Relaxed structures from a DFT study of the gas-phase protolysis NbCl5 + (CH3)3CNH2 → Nb((CH3)3CNH)Cl4 + HCl

They can include metastable forms and fragments. Learned potentials proposed many of the starting structures.

A free molecule (4 C, 4 Cl, 10 H, 1 N and 1 Nb atoms, singlet), relaxed in ωB97X-D3(BJ):
20
pbc="F F F"
Nb -0.864 -1.829 1.362
C 1.699 0.539 -1.011
H 1.795 -0.125 -1.887
H 1.938 1.562 -1.338
H 2.438 0.231 -0.255
C 0.28 0.49 -0.435
C 0.178 1.402 0.788
H 0.395 2.438 0.488
H 0.903 1.106 1.56
H -0.831 1.38 1.225
C -0.761 0.869 -1.494
H -1.777 0.785 -1.082
H -0.601 1.906 -1.828
H -0.684 0.208 -2.372
N 0.021 -0.916 -0.027
H 0.4 -1.581 -0.703
Cl -0.507 -0.944 3.448
Cl 0.861 -3.345 1.775
Cl -2.835 -0.582 1.293
Cl -2.045 -3.595 0.493

The reactants' complex (4 C, 5 Cl, 11 H, 1 N and 1 Nb atoms, singlet), relaxed in ωB97X-D3(BJ):
22
pbc="F F F"
Nb -0.126 0.48 2.58
Cl -0.833 2.702 2.368
Cl -2.309 -0.225 2.246
Cl 2.059 1.157 2.204
Cl 0.566 -1.716 2.417
Cl -0.128 0.571 4.834
C -0.901 -1.374 -0.801
H -1.952 -1.046 -0.829
H -0.746 -1.945 0.122
H -0.731 -2.044 -1.657
C 0.048 -0.18 -0.894
C -0.212 0.592 -2.195
H 0.446 1.473 -2.273
H -0.02 -0.052 -3.066
H -1.259 0.934 -2.251
C 1.513 -0.611 -0.831
H 2.183 0.262 -0.882
H 1.739 -1.264 -1.687
H 1.735 -1.16 0.093
N -0.235 0.761 0.246
H -1.189 1.101 0.136
H 0.352 1.583 0.121
